Relaxed structures from a DFT study of interstitial H in amorphous Ga-Zn oxide (Ga:Zn = 5:1)

They can include metastable forms and reference structures, such as a clean host or a free molecule. Learned potentials proposed many of the starting structures, and made any amorphous part.

A periodic cell (Ga60HO102Zn12, charge -1), relaxed in r2SCAN:
175
Lattice="12.7802 0 0 0 12.7802 0 0 0 12.7802" pbc="T T T"
O 9.842 12.506 0.072
Ga 9.293 10.706 0.156
O 3.078 11.607 0.19
O 0.692 2.43 0.295
O 3.188 1.621 0.464
Ga 5.121 8.708 0.504
O 5.915 0.045 0.612
Zn 8.317 7.383 0.583
O 10.672 4.23 0.655
O 7.038 4.28 0.734
O 0.83 9.681 0.738
O 2.621 4.83 0.828
Ga 11.748 2.72 0.857
Ga 4.15 0.179 0.986
O 9.299 9.106 1.055
O 8.525 1.672 1.183
Ga 5.822 5.67 1.206
O 4.576 7.11 1.201
H 0.592 5.643 1.29
O 12.585 6.19 1.438
Zn 2.185 3.091 1.51
O 2.004 7.528 1.489
Ga 1.886 10.895 1.561
O 11.271 1.231 1.82
O 8.255 11.703 1.833
Ga 9.677 0.257 2.023
Ga 7.665 3.105 1.953
Ga 0.277 8.091 1.971
Ga 10.655 8.314 2.022
O 1.272 12.602 2.033
Ga 3.172 6.119 2.058
O 5.421 9.643 2.095
Ga 6.822 0.165 2.221
O 7.175 6.698 2.154
Ga 11.23 5.261 2.34
O 9.832 6.546 2.277
O 12.162 3.649 2.567
O 4.776 5.091 2.618
O 10.958 11.574 2.557
Ga 12.362 0.003 2.675
O 6.377 1.949 2.726
O 3.985 12.485 2.731
O 8.682 4.086 3.142
O 2.578 10.207 3.137
Zn 6.168 8.1 3.183
Ga 4.395 10.716 3.197
O 2.112 2.475 3.363
Ga 8.335 5.93 3.444
Zn 7.879 10.593 3.387
Zn 2.446 0.562 3.637
O 2.278 5.546 3.581
O 9.02 0.902 3.732
O 6.422 11.908 3.729
O 0.547 8.201 3.902
O 10.528 8.862 3.918
Ga 12.516 2.78 4.122
O 7.688 8.893 4.077
Ga 10.975 10.675 4.178
O 12.456 0.96 4.262
O 11.529 5.88 4.288
Ga 5.674 2.186 4.424
Ga 5.009 5.407 4.449
O 4.828 7.348 4.399
Zn 9.114 2.754 4.496
O 4.554 3.575 4.672
Zn 1.36 9.864 4.746
O 12.649 11.172 4.682
Ga 2.639 3.652 4.753
O 6.823 5.335 4.813
Ga 11.796 7.64 4.822
Ga 2.068 6.666 4.958
O 4.77 10.327 4.997
O 9.373 11.029 4.987
O 4.702 0.805 5.149
O 8.94 6.678 5.111
O 10.892 3.255 5.165
O 0.778 3.866 5.216
Ga 8.832 0.012 5.323
Ga 9.009 8.579 5.344
O 7.275 2.252 5.404
O 1.991 12.691 5.449
Ga 5.625 11.987 5.517
Ga 4.381 8.625 5.647
O 2.542 8.306 5.748
Ga 12.253 5.035 5.781
O 3.333 5.39 5.883
Ga 0.139 12.775 5.854
O 0.539 6.652 6.068
Ga 7.877 5.748 6.287
O 10.758 8.23 6.292
O 7.327 12.195 6.316
Ga 3.316 0.665 6.534
O 9.883 0.9 6.527
O 2.888 2.563 6.468
O 12.703 1.727 6.821
Ga 11.038 2.602 6.892
O 8.081 9.189 6.925
O 0.624 9.671 6.968
Ga 7.063 2.947 7.056
O 8.42 4.233 7.189
O 4.566 12.142 7.163
Ga 1.21 8 7.304
O 4.967 8.431 7.342
O 11.884 12.045 7.305
Ga 3.658 4.38 7.428
O 11.679 4.46 7.437
O 5.529 3.911 7.545
Ga 7.902 10.946 7.526
O 7.067 6.638 7.7
Ga 1.367 2.334 7.775
Ga 10.947 8.005 8.096
Ga 6.748 8.498 8.139
Ga 10.419 0.157 8.201
O 2.238 0.678 8.152
O 2.067 4.016 8.317
Ga 12.502 10.602 8.256
O 12.635 7.309 8.533
O 7.518 2.151 8.622
O 10.317 2.221 8.564
O 6.468 10.466 8.613
Ga 6.096 5.346 8.666
O 4.314 5.759 8.744
O 9.174 11.577 8.684
Ga 4.162 7.602 8.843
O 2.357 7.784 8.759
Ga 5.02 11.602 8.841
O 10.117 6.567 8.868
O 11.003 9.627 8.916
Ga 11.564 5.389 9.054
Zn 8.844 3.602 9.183
O 0.357 2.552 9.588
Ga 1.997 12.347 9.6
O 8.268 8.674 9.728
O 3.438 11.062 9.736
O 5.708 8.078 9.756
O 0.659 11.105 9.751
O 11.224 0.313 9.906
O 5.436 0.126 10.041
Ga 6.639 1.481 10.034
O 7.305 5.044 9.993
Ga 9.555 10.22 10.032
Ga 11.4 2.261 10.098
Ga 1.41 3.977 10.061
Zn 8.595 6.734 10.088
Ga 1.121 7.122 10.069
O 10.607 4.203 10.222
O 0.295 5.427 10.2
Ga 6.822 9.174 10.945
O 2.377 0.736 10.951
O 5.651 2.685 11.019
O 2.899 3.73 11.019
O 7.92 0.66 11.075
Zn 3.832 2.033 11.291
O 2.558 6.66 11.319
O 0.676 8.418 11.281
O 8.189 10.563 11.431
O 8.481 3.32 11.495
O 10.802 10.571 11.485
Ga 3.8 10.691 11.499
Ga 6.664 4.126 11.623
Zn 0.049 10.232 11.601
O 5.607 10.493 11.589
Ga 11.267 12.521 11.649
Zn 6.728 12.064 11.731
O 10.893 1.91 11.899
Ga 9.792 4.644 11.909
O 9.072 6.311 11.912
Ga 3.435 5.192 11.979
O 5.258 5.298 12.14
Ga 9.007 1.601 12.174
O 3.58 9.051 12.267
O 0.165 12.264 12.307
Ga 2.035 8.083 12.52
O 6.719 8.194 12.507
Ga 1.441 0.811 12.566

A periodic cell (Ga60HO102Zn12, charge -1), relaxed in HSE06:
175
Lattice="12.7802 0 0 0 12.7802 0 0 0 12.7802" pbc="T T T"
Ga 9.316 10.691 0.127
O 9.843 12.489 0.076
O 3.073 11.598 0.18
O 0.682 2.423 0.307
O 3.179 1.607 0.447
Ga 5.11 8.685 0.518
O 5.899 0.034 0.615
O 10.695 4.239 0.641
Zn 8.302 7.395 0.57
O 7.012 4.255 0.734
O 0.832 9.683 0.743
O 2.618 4.835 0.839
Ga 11.742 2.72 0.867
Ga 4.134 0.169 0.978
O 9.312 9.102 1.036
O 8.534 1.678 1.177
Ga 5.813 5.652 1.212
O 4.57 7.091 1.207
H 0.597 5.655 1.284
O 12.594 6.195 1.449
Zn 2.196 3.082 1.505
O 2 7.529 1.487
Ga 1.887 10.898 1.562
O 11.256 1.23 1.817
O 8.243 11.717 1.849
Ga 7.648 3.086 1.949
Ga 9.662 0.254 2.024
Ga 0.281 8.109 1.98
Ga 10.648 8.303 2.023
O 1.254 12.589 2.039
Ga 3.163 6.12 2.068
O 7.175 6.686 2.145
O 5.402 9.621 2.102
Ga 6.795 0.138 2.226
Ga 11.246 5.268 2.342
O 9.839 6.531 2.296
O 12.131 3.643 2.581
O 4.774 5.083 2.621
O 10.953 11.584 2.564
Ga 12.35 0.014 2.675
O 6.381 1.923 2.737
O 3.975 12.476 2.717
O 8.649 4.074 3.139
O 2.581 10.218 3.135
Zn 6.171 8.089 3.191
Ga 4.401 10.718 3.2
O 2.171 2.466 3.35
Ga 8.332 5.916 3.438
Zn 7.883 10.605 3.412
Zn 2.433 0.551 3.63
O 2.306 5.566 3.607
O 9.016 0.898 3.741
O 6.381 11.877 3.721
O 0.507 8.261 3.9
O 10.507 8.867 3.917
Ga 12.452 2.792 4.15
O 7.683 8.894 4.081
Ga 10.969 10.675 4.172
O 12.466 0.974 4.256
O 11.55 5.883 4.31
Ga 5.671 2.173 4.43
Ga 5.016 5.393 4.443
O 4.833 7.334 4.414
Zn 9.088 2.749 4.495
O 4.563 3.568 4.679
Zn 1.351 9.881 4.739
O 12.627 11.188 4.695
Ga 2.647 3.607 4.758
O 6.822 5.337 4.813
Ga 11.791 7.65 4.806
Ga 2.142 6.626 5.026
O 4.76 10.322 5.001
O 9.373 11.038 4.981
O 8.93 6.671 5.104
O 4.703 0.793 5.153
O 10.86 3.241 5.178
O 0.778 3.86 5.196
Ga 8.841 0.014 5.33
Ga 9.006 8.565 5.337
O 7.261 2.253 5.418
O 1.982 12.689 5.449
Ga 5.617 11.978 5.523
Ga 4.39 8.624 5.646
Ga 0.133 0.003 5.849
Ga 12.308 5.066 5.797
O 2.558 8.297 5.756
O 3.358 5.368 5.907
O 0.584 6.654 6.077
Ga 7.872 5.749 6.282
O 10.763 8.215 6.285
O 7.327 12.181 6.298
Ga 3.31 0.649 6.529
O 9.878 0.896 6.543
O 2.888 2.547 6.464
O 12.704 1.74 6.816
Ga 11.045 2.616 6.902
O 8.088 9.185 6.919
O 0.642 9.688 6.967
Ga 7.063 2.947 7.066
O 8.403 4.243 7.197
O 4.563 12.139 7.165
Ga 1.23 8.023 7.305
O 4.981 8.42 7.334
O 11.895 12.061 7.313
Ga 3.676 4.368 7.445
O 11.695 4.475 7.43
Ga 7.902 10.941 7.513
O 5.533 3.904 7.566
O 7.071 6.638 7.698
Ga 1.373 2.319 7.777
O 2.234 0.669 8.147
Ga 10.971 8.01 8.087
Ga 6.753 8.5 8.134
Ga 10.419 0.153 8.199
Ga 12.506 10.61 8.248
O 2.094 3.981 8.326
O 12.659 7.342 8.527
O 7.518 2.157 8.63
O 10.322 2.238 8.562
O 6.465 10.466 8.588
Ga 6.107 5.349 8.665
O 4.328 5.761 8.741
O 9.172 11.57 8.67
Ga 4.176 7.599 8.831
O 2.376 7.791 8.76
Ga 5.023 11.601 8.842
O 10.147 6.581 8.877
O 11.004 9.636 8.896
Ga 11.566 5.383 9.056
Zn 8.839 3.602 9.19
O 0.348 2.564 9.587
Ga 2.003 12.345 9.598
O 5.715 8.084 9.744
O 8.268 8.68 9.728
O 0.662 11.112 9.74
O 3.441 11.071 9.742
O 11.204 0.322 9.905
O 5.442 0.135 10.02
Ga 6.638 1.485 10.036
O 7.302 5.049 9.999
Ga 9.551 10.219 10.014
Ga 11.396 2.264 10.097
Ga 1.41 3.98 10.054
Zn 8.614 6.743 10.088
Ga 1.13 7.139 10.063
O 10.611 4.209 10.227
O 0.309 5.439 10.167
O 2.366 0.746 10.937
Ga 6.817 9.179 10.938
O 5.65 2.69 11.012
O 2.88 3.745 11.035
O 7.913 0.674 11.086
Zn 3.822 2.051 11.287
O 2.549 6.663 11.328
O 0.689 8.428 11.278
O 8.193 10.56 11.424
O 8.483 3.333 11.5
O 5.61 10.508 11.54
O 10.797 10.574 11.466
Ga 3.806 10.684 11.498
Ga 6.656 4.128 11.621
Zn 0.046 10.238 11.593
Ga 11.257 12.53 11.647
Zn 6.733 12.067 11.734
O 10.884 1.907 11.894
Ga 9.796 4.649 11.911
O 9.075 6.312 11.913
Ga 3.425 5.202 11.992
O 5.249 5.292 12.147
Ga 9.003 1.615 12.174
O 3.588 9.051 12.274
O 0.158 12.276 12.291
Ga 1.431 0.821 12.543
Ga 2.036 8.088 12.523
O 6.704 8.21 12.503
